Relaxed structures from a DFT study of interstitial H near the interface of SiO2 on Si(001) under 1.5% biaxial tension

They can include metastable forms and reference structures, such as a clean host or a free molecule. Learned potentials proposed many of the starting structures, and made any amorphous part.

A periodic cell (H7O69Si133, net moment 1 μB), relaxed in r2SCAN:
209
Lattice="11.0519 0 0 0 11.0519 0 0.5807 0.1501 29.684" pbc="T T T"
O 2.85 8.311 0.167
O 8.444 2.736 0.265
Si 1.692 7.209 0.616
Si 3.976 9.442 0.637
Si 1.311 1.274 0.714
Si 4.458 4.175 0.652
Si 9.292 9.241 0.725
Si 7.352 1.597 0.774
Si 7.583 7.496 0.762
Si 9.563 3.809 0.855
Si 2.871 5.502 1.853
Si 5.668 8.327 1.92
Si 2.861 0.014 1.975
Si 8.444 5.595 1.957
Si 0.091 8.325 1.956
Si 5.758 2.814 2.05
Si 8.421 11.005 2.067
Si 0.049 2.635 2.16
Si 4.298 6.869 3.25
Si 4.29 1.398 3.302
Si 1.51 4.136 3.29
Si 1.466 9.697 3.339
Si 7.082 4.227 3.383
Si 9.859 6.884 3.35
Si 6.95 9.705 3.374
Si 9.774 1.271 3.491
Si 2.896 8.27 4.607
Si 5.62 0.033 4.719
Si 2.898 2.772 4.65
Si 8.419 2.771 4.717
Si 0.165 5.505 4.691
Si 5.649 5.554 4.701
Si 8.403 8.284 4.653
Si 0.13 10.995 4.792
Si 1.52 1.387 6.032
Si 9.83 4.129 6.042
Si 4.271 4.152 6.02
Si 1.542 6.9 6.013
Si 7.044 6.932 6.049
Si 4.24 9.663 6.01
Si 7.016 1.407 6.054
Si 9.762 9.621 6.08
Si 0.145 2.751 7.391
Si 5.641 2.783 7.377
Si 2.903 5.526 7.378
Si 8.436 5.513 7.366
Si 11.187 8.245 7.374
Si 5.637 8.316 7.378
Si 2.88 11.047 7.363
Si 8.394 11.061 7.394
H 8.374 8.295 8.376
Si 4.243 1.406 8.69
Si 9.794 1.382 8.738
Si 1.545 4.115 8.722
Si 7.048 4.144 8.716
Si 9.875 6.814 8.732
Si 4.275 6.918 8.731
Si 1.5 9.658 8.704
Si 6.953 9.746 8.751
Si 8.417 8.259 9.994
Si 5.572 0.089 10.07
Si 2.915 2.757 10.063
Si 8.41 2.769 10.085
Si 11.238 5.448 10.072
Si 5.666 5.519 10.052
Si 2.879 8.303 10.069
Si 11.193 11.043 10.054
Si 9.78 9.643 11.339
Si 1.541 1.367 11.399
Si 6.968 1.427 11.424
Si 4.304 4.14 11.415
Si 9.822 4.132 11.431
Si 1.53 6.864 11.397
Si 7.046 6.898 11.386
Si 4.232 9.735 11.409
Si 8.328 10.998 12.64
Si 11.222 2.732 12.723
Si 2.952 5.526 12.75
Si 11.123 8.199 12.68
Si 5.654 8.345 12.658
Si 8.447 5.532 12.774
Si 2.878 11.081 12.83
Si 5.644 2.816 12.855
Si 9.739 1.31 13.896
Si 4.34 6.988 14.042
Si 1.436 9.566 13.988
Si 1.58 4.113 14.068
Si 6.987 9.663 14.078
Si 4.263 1.434 14.24
Si 7.07 4.219 14.195
Si 9.806 6.89 14.175
Si 11.028 10.904 15.222
Si 8.514 2.701 15.349
Si 11.265 5.455 15.425
Si 2.85 8.277 15.359
Si 5.827 5.837 15.488
Si 8.377 8.32 15.459
Si 5.672 11.06 15.5
Si 3.081 3.028 15.596
O 1.045 0.892 15.912
Si 10.267 3.677 16.602
Si 7.384 1.163 16.734
Si 4.256 4.707 16.701
Si 1.803 6.642 16.725
Si 4.086 9.746 16.695
Si 9.515 9.906 16.723
Si 0.826 2.026 17.05
O 2.342 2.628 17.061
Si 7.013 7.233 17.052
O 8.463 11.072 17.249
O 3.036 5.684 17.257
H 3.188 10.675 17.44
O 6.854 2.055 18
O 5.078 4.062 17.956
H 9.852 4.052 17.969
O 1.033 7.295 18.01
O 10.112 9.111 18.033
Si 5.487 8.653 18.175
O 11.384 1.221 18.365
Si 6.402 3.464 18.664
O 7.636 4.534 18.669
O 9.661 6.546 18.742
Si 10.731 7.782 18.746
Si 8.084 6.1 18.914
O 6.094 9.946 19.014
O 4.902 7.625 19.328
Si 11.129 1.213 19.957
O 5.953 3.148 20.169
O 11.155 8.242 20.241
O 9.533 1.157 20.305
O 0.757 2.565 20.504
O 7.82 6.362 20.51
Si 5.798 10.524 20.506
O 0.72 10.887 20.548
O 4.838 0.771 20.562
O 3.362 2.907 20.79
Si 4.688 7.776 20.934
Si 4.845 2.33 21.012
O 1.745 4.975 21.113
O 7.217 10.984 21.108
Si 11.103 9.552 21.196
Si 1.898 3.351 21.335
O 3.159 7.339 21.251
O 5.05 9.32 21.32
Si 8.76 0.237 21.41
O 9.54 9.872 21.496
O 5.645 6.8 21.791
Si 2.434 6.119 22.039
Si 7.126 6.179 21.971
O 7.067 4.62 22.441
O 5.34 2.53 22.543
O 0.817 9.23 22.576
O 8.846 1.01 22.815
O 1.641 2.903 22.862
O 3.578 5.311 22.853
O 1.393 6.73 23.112
O 7.877 7.025 23.134
Si 6.306 3.527 23.384
H 2.077 3.367 23.584
Si 0.711 8.074 23.701
O 10.226 7.751 24.01
O 7.315 2.588 24.237
Si 8.219 1.239 24.277
O 5.4 4.37 24.432
Si 4.013 5.186 24.393
Si 8.761 7.301 24.465
O 7.351 10.961 24.685
O 4.186 6.654 25.037
O 2.797 4.326 25.054
O 1.42 8.569 25.055
O 9.476 1.493 25.268
O 8.869 5.904 25.299
O 8.151 8.509 25.382
O 5.621 8.899 25.451
H 2.879 10.604 25.46
Si 7.046 9.678 25.651
O 0.814 2.745 25.879
Si 4.7 7.735 26.134
Si 2.234 9.469 26.13
Si 2.094 3.628 26.334
Si 10.374 2.27 26.363
O 9.577 3.652 26.725
Si 9.147 5.228 26.746
O 3.397 8.487 26.754
O 3.219 2.689 27.017
O 5.444 4.168 27.137
O 7.03 10.326 27.148
O 5.558 6.866 27.222
O 1.207 10.066 27.246
O 1.667 4.821 27.326
O 10.363 6.074 27.443
O 10.621 1.17 27.545
O 5.445 1.452 27.463
O 7.763 5.363 27.574
Si 4.669 2.853 27.714
Si 6.17 5.472 27.805
Si 6.245 0.232 28.197
Si 11.275 10.894 28.241
Si 0.615 5.579 28.285
O 10.148 9.877 28.836
O 1.43 6.787 28.993
H 7.873 7.401 29.013
O 5.194 10.345 29.004
O 7.322 0.948 29.165
O 4.486 3.17 29.295
O 11.112 4.492 29.337
H 2.434 2.342 29.392
O 5.884 5.403 29.407
O 1.027 0.301 29.565

A periodic cell (H7O69Si133, charge +1), relaxed in HSE06:
209
Lattice="11.0519 0 0 0 11.0519 0 0.5807 0.1501 29.684" pbc="T T T"
O 2.857 8.317 0.186
O 8.441 2.753 0.285
Si 4.46 4.19 0.641
Si 1.697 7.215 0.613
Si 3.98 9.451 0.636
Si 1.312 1.28 0.705
Si 9.297 9.255 0.721
Si 7.351 1.608 0.769
Si 7.589 7.511 0.77
Si 9.564 3.823 0.859
Si 2.877 5.514 1.849
Si 0.089 8.333 1.945
Si 5.67 8.337 1.918
Si 2.858 0.02 1.968
Si 5.754 2.824 2.039
Si 8.445 5.61 1.957
Si 8.423 11.018 2.059
Si 0.056 2.646 2.152
Si 4.297 6.88 3.238
Si 4.285 1.411 3.288
Si 1.513 4.148 3.283
Si 9.865 6.894 3.341
Si 1.459 9.708 3.318
Si 7.076 4.242 3.363
Si 6.951 9.719 3.36
Si 9.776 1.286 3.477
Si 2.899 2.784 4.641
Si 2.879 8.276 4.576
Si 8.405 8.296 4.627
Si 5.617 0.048 4.696
Si 8.423 2.798 4.687
Si 0.17 5.516 4.683
Si 5.641 5.559 4.681
Si 0.138 11.015 4.769
Si 1.517 1.404 6.02
Si 7.011 1.444 6.012
Si 9.826 4.144 6.027
Si 4.27 4.164 6.01
Si 1.545 6.914 6.001
Si 7.044 6.936 6.009
Si 9.775 9.63 6.039
Si 4.207 9.684 5.96
Si 8.443 0.067 7.321
Si 8.416 5.522 7.346
Si 5.581 8.294 7.295
Si 5.646 2.8 7.367
Si 11.195 2.766 7.381
Si 2.906 5.539 7.371
Si 0.143 8.275 7.354
Si 2.873 11.059 7.351
Si 6.792 9.925 8.489
Si 4.239 1.423 8.672
Si 9.807 1.395 8.743
Si 1.543 4.13 8.714
Si 7.053 4.152 8.712
Si 9.883 6.819 8.677
Si 4.28 6.923 8.736
Si 1.505 9.667 8.699
H 7.635 8.873 9.344
Si 5.57 0.103 10.073
Si 2.915 2.771 10.066
Si 8.418 2.779 10.081
Si 5.685 5.526 10.056
Si 11.227 5.471 10.067
Si 2.88 8.307 10.064
Si 11.203 11.043 10.056
Si 8.652 8.038 10.248
Si 1.554 1.363 11.398
Si 6.994 1.426 11.422
Si 4.318 4.146 11.414
Si 9.829 4.135 11.431
Si 1.535 6.871 11.399
Si 4.247 9.716 11.402
Si 9.831 9.669 11.422
Si 7.047 6.845 11.48
Si 11.235 2.733 12.716
Si 2.961 5.527 12.748
Si 11.16 8.197 12.73
Si 5.664 8.344 12.684
Si 8.333 11.002 12.672
Si 8.464 5.492 12.83
Si 2.901 11.077 12.825
Si 5.655 2.811 12.852
Si 9.755 1.321 13.901
Si 1.476 9.571 14.015
Si 1.589 4.112 14.06
Si 4.344 6.984 14.052
Si 6.994 9.66 14.099
Si 4.276 1.43 14.236
Si 7.074 4.193 14.224
Si 9.818 6.883 14.196
Si 11.038 10.905 15.222
Si 8.531 2.693 15.361
Si 11.284 5.449 15.423
Si 2.874 8.273 15.382
Si 5.836 5.834 15.491
Si 8.374 8.305 15.469
Si 5.681 11.062 15.507
Si 3.085 3.024 15.585
O 1.039 0.89 15.925
Si 10.281 3.681 16.598
Si 7.401 1.155 16.737
Si 4.264 4.696 16.693
Si 1.816 6.632 16.732
Si 4.106 9.749 16.706
Si 9.521 9.892 16.711
O 2.35 2.626 17.041
Si 0.834 2.03 17.057
Si 7.015 7.223 17.066
O 3.047 5.671 17.244
O 8.472 11.056 17.23
H 3.195 10.679 17.429
O 5.102 4.045 17.925
O 6.875 2.054 17.991
H 9.859 4.077 17.955
O 1.035 7.273 18.006
O 10.135 9.092 17.998
Si 5.497 8.657 18.192
O 11.389 1.251 18.378
Si 6.414 3.457 18.661
O 7.644 4.528 18.664
O 9.663 6.549 18.742
Si 10.74 7.777 18.744
Si 8.095 6.088 18.926
O 6.102 9.949 19.019
O 4.908 7.632 19.333
Si 11.134 1.23 19.972
O 5.945 3.143 20.154
O 11.165 8.261 20.222
O 9.54 1.171 20.314
O 0.758 2.578 20.52
O 7.828 6.349 20.513
Si 5.805 10.528 20.513
O 0.724 10.899 20.541
O 4.844 0.771 20.56
O 3.361 2.904 20.787
Si 4.698 7.782 20.941
Si 4.843 2.329 21.008
O 1.757 4.979 21.129
O 7.225 10.989 21.102
Si 11.108 9.565 21.185
Si 1.906 3.356 21.347
O 3.173 7.338 21.251
O 5.056 9.326 21.319
Si 8.766 0.241 21.409
O 9.544 9.878 21.473
O 5.667 6.816 21.79
Si 2.441 6.129 22.047
Si 7.138 6.181 21.978
O 7.061 4.626 22.447
O 5.342 2.536 22.532
O 0.814 9.241 22.563
O 8.851 0.996 22.821
O 1.659 2.901 22.87
O 3.583 5.329 22.866
O 1.397 6.752 23.106
O 7.901 7.021 23.133
Si 6.303 3.527 23.381
H 2.084 3.37 23.593
Si 0.716 8.093 23.696
O 10.236 7.769 24.018
O 7.314 2.586 24.222
Si 8.221 1.242 24.275
O 5.393 4.356 24.432
Si 4.017 5.188 24.402
Si 8.773 7.314 24.465
O 7.354 10.97 24.697
O 1.43 8.6 25.04
O 2.795 4.337 25.06
O 4.204 6.649 25.051
O 9.475 1.512 25.262
O 8.885 5.923 25.306
O 8.152 8.52 25.375
O 5.628 8.902 25.461
H 2.891 10.628 25.471
Si 7.049 9.685 25.653
O 0.816 2.752 25.885
Si 4.704 7.74 26.138
Si 2.241 9.486 26.123
Si 2.093 3.636 26.335
Si 10.374 2.281 26.356
O 9.583 3.664 26.725
Si 9.152 5.237 26.746
O 3.397 8.496 26.744
O 3.221 2.706 27.022
O 5.455 4.174 27.145
O 5.555 6.874 27.235
O 1.211 10.074 27.243
O 7.024 10.334 27.151
O 1.662 4.821 27.334
O 10.617 1.173 27.533
O 5.441 1.464 27.48
O 10.363 6.077 27.459
O 7.767 5.378 27.572
Si 4.67 2.867 27.714
Si 6.176 5.482 27.803
Si 6.247 0.243 28.197
Si 11.279 10.905 28.227
Si 0.617 5.583 28.288
O 10.157 9.889 28.841
O 1.439 6.783 29.002
H 7.88 7.404 29.025
O 5.205 10.359 29.02
O 7.323 0.957 29.17
O 4.478 3.191 29.294
H 2.46 2.35 29.402
O 11.117 4.512 29.357
O 5.893 5.411 29.407
O 1.024 0.322 29.554

A periodic cell (H7O69Si133, net moment 1 μB), relaxed in HSE06:
209
Lattice="11.0519 0 0 0 11.0519 0 0.5807 0.1501 29.684" pbc="T T T"
O 2.854 8.317 0.186
O 8.438 2.752 0.287
Si 1.695 7.215 0.625
Si 3.977 9.451 0.648
Si 1.313 1.281 0.715
Si 4.459 4.19 0.652
Si 9.295 9.257 0.728
Si 7.349 1.609 0.781
Si 7.586 7.514 0.774
Si 9.56 3.823 0.867
Si 2.876 5.514 1.86
Si 5.668 8.338 1.927
Si 2.854 0.019 1.979
Si 8.444 5.615 1.961
Si 0.084 8.333 1.953
Si 5.752 2.826 2.05
Si 8.421 11.018 2.068
Si 0.052 2.644 2.159
Si 4.295 6.883 3.249
Si 4.282 1.41 3.299
Si 1.511 4.146 3.292
Si 1.449 9.708 3.328
Si 7.073 4.254 3.369
Si 9.86 6.895 3.353
Si 6.949 9.719 3.372
Si 9.771 1.288 3.487
Si 2.874 8.281 4.581
Si 8.402 8.296 4.643
Si 5.615 0.048 4.707
Si 2.896 2.783 4.653
Si 8.416 2.804 4.687
Si 0.168 5.515 4.692
Si 5.641 5.567 4.695
Si 0.128 11.013 4.782
Si 1.516 1.398 6.03
Si 7.014 1.446 6.012
Si 9.827 4.137 6.033
Si 4.27 4.165 6.019
Si 1.546 6.912 6.007
Si 7.041 6.94 6.031
Si 4.21 9.675 5.967
Si 9.766 9.633 6.06
Si 8.416 0.072 7.322
Si 8.425 5.519 7.348
Si 5.585 8.312 7.308
Si 5.645 2.795 7.368
Si 11.194 2.76 7.388
Si 2.907 5.539 7.378
Si 11.191 8.265 7.357
Si 2.877 11.054 7.354
Si 6.757 9.962 8.496
Si 4.232 1.426 8.675
Si 9.801 1.382 8.739
Si 1.545 4.125 8.719
Si 7.053 4.15 8.71
Si 9.899 6.798 8.681
Si 4.287 6.924 8.735
Si 1.502 9.662 8.698
H 7.695 8.933 9.345
Si 5.553 0.117 10.062
Si 2.911 2.77 10.054
Si 8.417 2.771 10.076
Si 5.69 5.527 10.052
Si 11.231 5.462 10.056
Si 2.882 8.303 10.06
Si 11.193 11.03 10.052
Si 8.682 7.999 10.226
Si 1.553 1.356 11.383
Si 6.989 1.418 11.413
Si 4.321 4.14 11.401
Si 9.828 4.133 11.421
Si 1.534 6.864 11.391
Si 9.836 9.634 11.412
Si 4.25 9.72 11.393
Si 7.069 6.84 11.463
Si 8.34 10.986 12.642
Si 11.234 2.726 12.698
Si 2.966 5.521 12.732
Si 11.166 8.196 12.723
Si 5.672 8.336 12.656
Si 5.657 2.808 12.84
Si 8.459 5.489 12.817
Si 2.898 11.071 12.813
Si 9.759 1.306 13.88
Si 1.593 4.104 14.042
Si 4.353 6.98 14.032
Si 1.484 9.559 14.009
Si 6.997 9.653 14.076
Si 4.277 1.424 14.219
Si 7.081 4.183 14.212
Si 9.822 6.875 14.179
Si 11.04 10.894 15.206
Si 8.535 2.677 15.342
Si 11.289 5.444 15.406
Si 2.887 8.265 15.371
Si 5.839 5.824 15.475
Si 8.377 8.296 15.451
Si 5.688 11.056 15.487
Si 3.087 3.017 15.569
O 1.036 0.871 15.933
Si 10.282 3.675 16.576
Si 7.407 1.146 16.721
Si 4.266 4.689 16.677
Si 1.823 6.624 16.715
Si 4.118 9.743 16.694
Si 9.52 9.882 16.692
Si 0.834 2.028 17.043
O 2.35 2.62 17.029
Si 7.017 7.215 17.05
O 3.05 5.661 17.24
O 8.474 11.045 17.227
H 3.21 10.668 17.429
O 5.103 4.038 17.916
H 9.859 4.067 17.935
O 6.881 2.045 17.981
O 1.04 7.263 17.997
O 10.136 9.085 17.987
Si 5.505 8.65 18.18
O 11.393 1.267 18.38
Si 6.417 3.449 18.643
O 7.646 4.522 18.664
O 9.666 6.542 18.741
Si 10.743 7.769 18.725
Si 8.095 6.085 18.911
O 6.115 9.936 19.022
O 4.911 7.63 19.329
Si 11.132 1.232 19.967
O 5.949 3.134 20.141
O 11.169 8.255 20.209
O 9.538 1.171 20.315
O 0.755 2.571 20.539
O 7.829 6.346 20.505
Si 5.807 10.521 20.506
O 0.72 10.897 20.534
O 4.843 0.763 20.553
O 3.363 2.899 20.778
Si 4.701 7.779 20.933
Si 4.846 2.324 20.993
O 1.759 4.972 21.135
O 7.221 10.991 21.108
O 3.176 7.335 21.25
Si 11.105 9.558 21.167
Si 1.913 3.349 21.349
O 5.057 9.323 21.32
Si 8.766 0.235 21.404
O 9.541 9.869 21.459
O 5.669 6.815 21.788
Si 2.444 6.128 22.046
Si 7.141 6.179 21.967
O 7.062 4.625 22.442
O 5.343 2.534 22.52
O 0.808 9.238 22.551
O 8.859 0.98 22.822
O 1.684 2.896 22.876
O 3.584 5.331 22.869
O 1.396 6.752 23.102
O 7.904 7.017 23.128
Si 6.302 3.523 23.37
H 2.092 3.38 23.598
Si 0.714 8.095 23.687
O 10.236 7.771 24.017
O 7.315 2.58 24.208
Si 8.223 1.238 24.272
O 5.392 4.347 24.427
Si 4.02 5.185 24.403
Si 8.772 7.313 24.462
O 7.354 10.97 24.7
O 4.213 6.645 25.05
O 1.433 8.607 25.027
O 2.795 4.34 25.062
O 9.476 1.516 25.258
O 8.887 5.924 25.305
O 8.149 8.52 25.371
O 5.626 8.902 25.466
H 2.896 10.627 25.476
Si 7.048 9.686 25.659
O 0.817 2.755 25.885
Si 4.704 7.737 26.142
Si 2.239 9.485 26.123
Si 2.094 3.638 26.34
Si 10.374 2.281 26.356
O 9.581 3.665 26.719
Si 9.154 5.239 26.748
O 3.392 8.489 26.74
O 3.224 2.707 27.02
O 5.456 4.174 27.143
O 5.554 6.872 27.236
O 1.204 10.072 27.235
O 7.022 10.336 27.154
O 1.661 4.822 27.335
O 10.616 1.17 27.527
O 5.44 1.462 27.482
O 10.367 6.078 27.455
O 7.766 5.379 27.566
Si 4.671 2.868 27.719
Si 6.176 5.48 27.809
Si 6.244 0.243 28.207
Si 11.278 10.904 28.231
Si 0.616 5.582 28.296
O 10.158 9.892 28.843
O 1.439 6.781 29.007
H 7.877 7.412 29.028
O 5.201 10.357 29.023
O 7.32 0.961 29.173
O 4.477 3.196 29.294
H 2.463 2.353 29.414
O 11.107 4.506 29.351
O 5.894 5.407 29.409
O 1.036 0.327 29.543

A periodic cell (H7O69Si133, charge -1), relaxed in HSE06:
209
Lattice="11.0519 0 0 0 11.0519 0 0.5807 0.1501 29.684" pbc="T T T"
O 2.868 8.315 0.188
O 8.452 2.748 0.291
Si 1.711 7.214 0.64
Si 1.33 1.281 0.732
Si 4.476 4.192 0.67
Si 9.313 9.253 0.749
Si 3.991 9.447 0.663
Si 7.363 1.606 0.795
Si 7.605 7.508 0.795
Si 9.572 3.819 0.881
Si 2.892 5.514 1.874
Si 5.685 8.337 1.942
Si 2.869 0.015 1.996
Si 8.46 5.606 1.984
Si 0.106 8.33 1.974
Si 5.766 2.821 2.065
Si 8.433 11.014 2.082
Si 0.066 2.642 2.172
Si 4.299 1.405 3.319
Si 1.525 4.145 3.305
Si 4.315 6.881 3.264
Si 7.092 4.236 3.393
Si 9.877 6.891 3.37
Si 1.477 9.701 3.354
Si 6.962 9.719 3.392
Si 9.788 1.28 3.499
Si 2.912 8.282 4.611
Si 5.625 0.042 4.735
Si 2.912 2.783 4.667
Si 8.435 2.782 4.715
Si 0.18 5.507 4.708
Si 5.664 5.566 4.707
Si 8.415 8.292 4.658
Si 0.145 11.008 4.797
Si 1.533 1.397 6.044
Si 7.031 1.426 6.047
Si 4.288 4.166 6.031
Si 1.564 6.912 6.01
Si 4.25 9.661 6.023
Si 9.832 4.133 6.053
Si 7.054 6.939 6.05
Si 9.779 9.636 6.077
Si 0.152 2.758 7.395
Si 5.665 2.799 7.388
Si 2.921 5.545 7.39
Si 8.443 5.54 7.369
Si 0.163 8.261 7.362
Si 5.669 8.32 7.385
Si 2.89 11.054 7.367
Si 8.412 11.086 7.382
Si 4.26 1.412 8.69
Si 9.813 1.38 8.745
Si 1.548 4.132 8.721
Si 7.064 4.17 8.727
Si 9.889 6.847 8.695
Si 4.303 6.931 8.743
Si 1.5 9.677 8.71
Si 6.982 9.768 8.717
H 7.284 7.163 8.763
Si 8.22 8.08 9.808
Si 5.612 0.083 10.051
Si 2.907 2.751 10.062
Si 8.418 2.771 10.077
Si 5.684 5.532 10.078
Si 11.232 5.49 10.053
Si 2.883 8.31 10.06
Si 11.148 10.996 10.082
Si 9.674 9.528 11.254
Si 1.525 1.345 11.374
Si 6.988 1.421 11.424
Si 4.305 4.139 11.399
Si 9.823 4.151 11.412
Si 1.528 6.881 11.396
Si 4.252 9.735 11.391
Si 7.041 6.885 11.454
Si 8.353 10.969 12.61
Si 11.221 2.733 12.692
Si 2.952 5.528 12.733
Si 11.101 8.223 12.652
Si 5.65 8.341 12.674
Si 5.644 2.812 12.838
Si 8.447 5.527 12.793
Si 2.881 11.076 12.806
Si 9.739 1.308 13.864
Si 1.576 4.112 14.038
Si 4.324 6.993 14.039
Si 1.434 9.564 13.966
Si 6.987 9.674 14.065
Si 4.261 1.43 14.218
Si 7.069 4.208 14.186
Si 9.817 6.894 14.159
Si 11.022 10.905 15.192
Si 8.514 2.69 15.32
Si 11.27 5.455 15.396
Si 2.839 8.279 15.353
Si 8.364 8.308 15.437
Si 5.822 5.834 15.468
Si 5.672 11.062 15.485
Si 3.072 3.027 15.563
O 1.024 0.862 15.942
Si 10.261 3.681 16.559
Si 7.39 1.159 16.708
Si 4.25 4.7 16.67
Si 1.803 6.632 16.705
Si 4.091 9.744 16.68
Si 9.503 9.894 16.679
Si 0.817 2.038 17.029
O 2.332 2.63 17.027
Si 7.003 7.228 17.037
O 3.037 5.677 17.236
O 8.461 11.062 17.223
H 3.202 10.667 17.442
O 5.081 4.05 17.921
H 9.844 4.066 17.924
O 6.869 2.058 17.977
O 1.025 7.269 17.996
O 10.121 9.101 17.984
Si 5.486 8.653 18.163
O 11.383 1.291 18.382
Si 6.4 3.46 18.634
O 7.627 4.535 18.668
O 9.65 6.555 18.74
Si 10.728 7.782 18.712
Si 8.077 6.101 18.9
O 6.092 9.941 19.015
O 4.904 7.635 19.329
Si 11.122 1.242 19.962
O 5.935 3.142 20.137
O 11.155 8.264 20.202
O 9.528 1.179 20.317
O 7.822 6.357 20.503
Si 5.797 10.524 20.497
O 0.709 10.906 20.531
O 4.835 0.768 20.559
O 0.741 2.576 20.557
O 3.353 2.899 20.796
Si 4.699 7.784 20.93
Si 4.841 2.329 20.993
O 1.755 4.977 21.141
O 7.213 10.992 21.102
Si 11.096 9.565 21.159
O 3.175 7.338 21.255
O 5.052 9.328 21.321
Si 8.756 0.24 21.4
Si 1.902 3.353 21.359
O 9.533 9.876 21.461
O 5.665 6.822 21.794
Si 2.442 6.133 22.049
Si 7.139 6.187 21.964
O 7.062 4.631 22.442
O 5.345 2.538 22.519
O 0.803 9.243 22.542
O 8.848 0.983 22.821
O 1.669 2.91 22.889
O 3.579 5.334 22.875
O 1.394 6.759 23.104
O 7.904 7.019 23.13
Si 6.304 3.528 23.369
H 2.096 3.384 23.607
Si 0.714 8.106 23.683
O 10.236 7.783 24.016
O 7.316 2.586 24.209
Si 8.224 1.243 24.275
O 5.394 4.351 24.426
Si 4.021 5.188 24.408
Si 8.774 7.317 24.463
O 7.357 10.975 24.708
O 1.437 8.621 25.019
O 2.8 4.341 25.071
O 4.217 6.649 25.053
O 9.483 1.524 25.253
O 8.9 5.93 25.306
O 8.15 8.523 25.372
O 5.629 8.906 25.474
H 2.905 10.629 25.482
Si 7.051 9.69 25.668
O 0.826 2.753 25.896
Si 4.708 7.738 26.149
Si 2.241 9.489 26.125
Si 10.38 2.281 26.361
Si 2.103 3.639 26.353
O 9.588 3.668 26.716
O 3.391 8.488 26.738
Si 9.165 5.244 26.751
O 3.237 2.709 27.026
O 5.468 4.174 27.146
O 5.558 6.871 27.239
O 1.203 10.075 27.231
O 7.029 10.339 27.161
O 1.67 4.824 27.344
O 10.614 1.164 27.526
O 5.45 1.462 27.49
O 10.381 6.078 27.455
O 7.774 5.385 27.561
Si 4.684 2.869 27.731
Si 6.185 5.48 27.817
Si 6.254 0.244 28.223
Si 11.285 10.905 28.241
Si 0.625 5.583 28.31
O 10.174 9.89 28.857
O 1.449 6.78 29.017
H 7.901 7.406 29.046
O 5.211 10.354 29.03
O 7.334 0.963 29.178
O 4.493 3.202 29.301
H 2.485 2.355 29.435
O 11.108 4.502 29.352
O 5.909 5.406 29.413
O 1.056 0.339 29.535
